Relaxed structures: Im-3m Mo(100) on P2/c ScTaO4(010)

5 cells of Mo(100) on 2 of ScTaO4(010), with [012] along [101]; the film is strained by +2.9% and −3.8% in the plane and +0.4% along its normal. The learned potential PET-MAD placed the film on the substrate, for up to three pairs of terminations. DFT then relaxed up to 6 Å on each side of the interface, with the rest of the substrate held and the rest of the film rigid, and the same atoms of each slab alone.

The interface (Mo40O64Sc16Ta16), relaxed in r2SCAN+rVV10:
136
Lattice="-4.6735 5.1068 0 -4.9332 -5.1068 0 0 0 48" pbc="T T F"
O -3.641 -2.82 6.928
O -6.046 0.28 6.928
O -1.242 0.28 6.928
O -3.511 2.287 6.928
Sc -4.843 -1.269 7.538
Sc -4.713 3.837 7.538
Ta -7.182 1.281 8.015
Ta -2.379 1.281 8.015
O -6.194 -2.278 8.548
O -6.064 2.829 8.548
O -8.296 -0.264 8.552
O -3.493 -0.264 8.552
O -3.544 -2.838 9.699
O -6.137 0.292 9.702
O -1.334 0.292 9.702
O -3.414 2.269 9.699
Ta -7.237 -1.275 10.16
Ta -2.434 -1.275 10.16
Sc -4.9 -3.831 10.919
Sc -4.771 1.276 10.919
O -5.994 -2.083 11.316
O -8.484 -0.47 11.317
O -3.68 -0.47 11.317
O -5.865 3.024 11.316
O -3.746 -3.035 12.594
O -5.926 0.482 12.594
O -1.123 0.482 12.594
O -3.616 2.072 12.594
Sc -4.836 -1.277 12.949
Sc -4.706 3.83 12.949
Ta -7.173 1.277 13.774
Ta -2.369 1.277 13.774
O -6.214 -2.226 14.182
O -8.261 -0.328 14.182
O -3.458 -0.328 14.182
O -6.084 2.881 14.182
O -3.523 -2.881 15.379
O -6.149 0.328 15.379
O -1.346 0.328 15.379
O -3.393 2.226 15.379
Ta -7.238 -1.277 15.788
Ta -2.434 -1.277 15.788
Sc -4.901 -3.83 16.612
Sc -4.771 1.277 16.612
O -5.991 -2.072 16.968
O -8.484 -0.482 16.968
O -3.681 -0.482 16.968
O -5.861 3.035 16.968
O -3.746 -3.035 18.269
O -5.926 0.482 18.269
O -1.123 0.482 18.269
O -3.616 2.072 18.269
Sc -4.836 -1.277 18.624
Sc -4.706 3.83 18.624
Ta -7.173 1.277 19.449
Ta -2.369 1.277 19.449
O -6.214 -2.226 19.858
O -8.261 -0.328 19.858
O -3.458 -0.328 19.858
O -6.084 2.881 19.858
O -3.523 -2.881 21.055
O -6.149 0.328 21.055
O -1.346 0.328 21.055
O -3.393 2.226 21.055
Ta -7.238 -1.277 21.463
Ta -2.434 -1.277 21.463
Sc -4.901 -3.83 22.288
Sc -4.771 1.277 22.288
O -5.991 -2.072 22.643
O -8.484 -0.482 22.643
O -3.681 -0.482 22.643
O -5.861 3.035 22.643
O -3.732 -3.003 23.927
O -1.1 0.455 23.936
O -3.604 2.076 23.91
O -5.935 0.513 23.957
Sc -4.848 -1.262 24.244
Sc -4.701 3.816 24.358
Ta -7.192 1.314 25.139
Ta -2.37 1.26 25.082
O -6.183 -2.237 25.464
O -8.277 -0.277 25.547
O -3.493 -0.32 25.475
O -6.01 2.824 25.708
O -3.344 2.245 26.626
O -3.589 -2.829 26.726
O -6.174 0.337 26.74
O -1.4 0.291 26.722
Ta -7.071 -1.359 27.099
Ta -2.696 -1.116 27.221
Sc -4.975 1.672 27.688
Sc -4.804 -4.052 27.873
O -3.877 -0.047 28.221
O -5.92 -2.266 28.262
O -8.452 -0.705 28.253
O -6.302 3.048 28.525
Mo -6.956 1.703 30.231
Mo -5.347 -2.505 30.268
Mo -8.16 -1.277 30.253
Mo -1.392 -0.694 30.267
Mo -4.129 0.471 30.258
Mo -3.318 -1.503 31.709
Mo -6.155 -0.437 31.67
Mo -9.03 0.592 31.676
Mo -2.263 1.585 31.689
Mo -5.084 2.585 31.719
Mo -1.357 -0.459 33.346
Mo -7.069 1.58 33.34
Mo -5.267 -2.501 33.361
Mo -8.106 -1.465 33.355
Mo -4.205 0.563 33.361
Mo -3.304 -1.484 34.862
Mo -6.163 -0.459 34.853
Mo -9.021 0.575 34.864
Mo -2.269 1.583 34.856
Mo -5.116 2.612 34.866
Mo -5.252 -2.499 36.475
Mo -8.108 -1.478 36.475
Mo -1.358 -0.457 36.475
Mo -4.213 0.565 36.475
Mo -7.069 1.586 36.475
Mo -3.303 -1.476 38.018
Mo -6.16 -0.455 38.018
Mo -9.015 0.566 38.018
Mo -2.265 1.588 38.018
Mo -5.121 2.609 38.018
Mo -5.25 -2.5 39.681
Mo -8.106 -1.479 39.681
Mo -1.356 -0.458 39.681
Mo -4.212 0.564 39.681
Mo -7.068 1.585 39.681
Mo -3.296 -1.479 41.053
Mo -6.152 -0.457 41.053
Mo -9.008 0.564 41.053
Mo -2.258 1.585 41.053
Mo -5.114 2.607 41.053

The strained slab of Im-3m Mo(100) alone (Mo40), relaxed in r2SCAN+rVV10:
40
Lattice="-4.6735 5.1068 0 -4.9332 -5.1068 0 0 0 24" pbc="T T F"
Mo -5.291 -2.502 6.68
Mo -8.118 -1.437 6.681
Mo -1.4 -0.469 6.684
Mo -4.263 0.622 6.675
Mo -7.101 1.611 6.686
Mo -4.382 -4.521 8.024
Mo -3.342 -1.452 8.025
Mo -6.193 -0.428 8.027
Mo -2.3 1.609 8.025
Mo -5.155 2.639 8.034
Mo -5.289 -2.478 9.69
Mo -8.14 -1.446 9.689
Mo -1.396 -0.435 9.692
Mo -4.249 0.593 9.689
Mo -7.106 1.609 9.69
Mo -4.38 -4.517 11.207
Mo -3.343 -1.452 11.203
Mo -6.196 -0.43 11.204
Mo -2.303 1.613 11.199
Mo -5.158 2.635 11.208
Mo -5.288 -2.473 12.816
Mo -8.144 -1.452 12.816
Mo -1.394 -0.431 12.816
Mo -4.25 0.591 12.816
Mo -7.106 1.612 12.816
Mo -4.378 -4.514 14.358
Mo -3.34 -1.451 14.358
Mo -6.196 -0.429 14.358
Mo -2.301 1.614 14.358
Mo -5.157 2.635 14.358
Mo -5.287 -2.474 16.021
Mo -8.143 -1.453 16.021
Mo -1.392 -0.432 16.021
Mo -4.248 0.59 16.021
Mo -7.104 1.611 16.021
Mo -4.371 -4.517 17.394
Mo -3.332 -1.453 17.394
Mo -6.189 -0.431 17.394
Mo -2.294 1.611 17.394
Mo -5.15 2.633 17.394
